Relaxed structures: monolayer Sb2Te3 on Ti2CCl2

The learned potential PET-MAD placed the sheet on the contact. DFT then relaxed the sheet and the contact's outer planes.

The sheet on a slab of the contact (C14Cl28Sb8Te12Ti28), relaxed in r2SCAN+rVV10:
90
Lattice="8.5266 0 0 -4.2633 7.3843 0 0 0 39.2229" pbc="T T F"
Cl 6.7 0.352 7.073
Cl 1.218 1.407 7.073
Cl 4.263 2.461 7.073
Cl -1.218 3.516 7.073
Cl 1.827 4.571 7.073
Cl 4.872 5.626 7.073
Cl -0.609 6.681 7.073
Ti 0 0 8.742
Ti 3.045 1.055 8.742
Ti 6.09 2.11 8.742
Ti 0.609 3.165 8.742
Ti 3.654 4.22 8.742
Ti -1.827 5.275 8.742
Ti 1.218 6.329 8.742
C 4.872 0.703 9.824
C -0.609 1.758 9.824
C 2.436 2.813 9.824
C 5.481 3.868 9.824
C 0 4.923 9.824
C 3.045 5.978 9.824
C -2.436 7.033 9.824
Ti 6.7 0.352 10.908
Ti 1.218 1.407 10.908
Ti 4.263 2.461 10.908
Ti -1.218 3.516 10.908
Ti 1.827 4.571 10.908
Ti 4.872 5.626 10.908
Ti -0.609 6.681 10.908
Cl 0 0 12.577
Cl 3.045 1.055 12.577
Cl 6.09 2.11 12.577
Cl 0.609 3.165 12.577
Cl 3.654 4.22 12.577
Cl -1.827 5.275 12.577
Cl 1.218 6.329 12.577
Cl 6.7 0.352 15.73
Cl 1.218 1.407 15.73
Cl 4.263 2.461 15.73
Cl -1.218 3.516 15.73
Cl 1.827 4.571 15.73
Cl 4.872 5.626 15.73
Cl -0.609 6.681 15.73
Ti 0 0 17.4
Ti 3.045 1.054 17.398
Ti 6.091 2.11 17.398
Ti 0.609 3.164 17.4
Ti 3.654 4.22 17.4
Ti -1.827 5.274 17.4
Ti 1.219 6.329 17.398
C 4.872 0.703 18.48
C -0.609 1.759 18.482
C 2.435 2.813 18.482
C 5.482 3.869 18.483
C 0.001 4.922 18.483
C 3.046 5.977 18.483
C -2.437 7.032 18.483
Ti 6.7 0.353 19.563
Ti 1.218 1.407 19.568
Ti 4.262 2.462 19.564
Ti -1.218 3.517 19.567
Ti 1.827 4.571 19.568
Ti 4.872 5.626 19.57
Ti -0.609 6.68 19.564
Cl -0.001 0.003 21.241
Cl 3.048 1.048 21.226
Cl 6.083 2.111 21.224
Cl 0.609 3.165 21.245
Cl 3.652 4.217 21.241
Cl -1.825 5.274 21.241
Cl 1.223 6.335 21.226
Te 2.681 1.974 24.81
Te 6.964 1.959 24.812
Te 0.545 5.643 24.81
Te 4.818 5.652 24.797
Sb 0.555 3.192 26.524
Sb 4.818 3.194 26.504
Sb -1.579 6.884 26.503
Sb 2.687 6.882 26.504
Te 0.551 0.726 28.501
Te 4.818 0.73 28.494
Te -1.58 4.427 28.501
Te 2.692 4.422 28.501
Sb 2.687 1.962 30.488
Sb 6.949 1.96 30.488
Sb 0.553 5.654 30.489
Sb 4.818 5.653 30.495
Te 0.554 3.192 32.186
Te 4.817 3.19 32.189
Te -1.575 6.884 32.189
Te 2.685 6.885 32.189
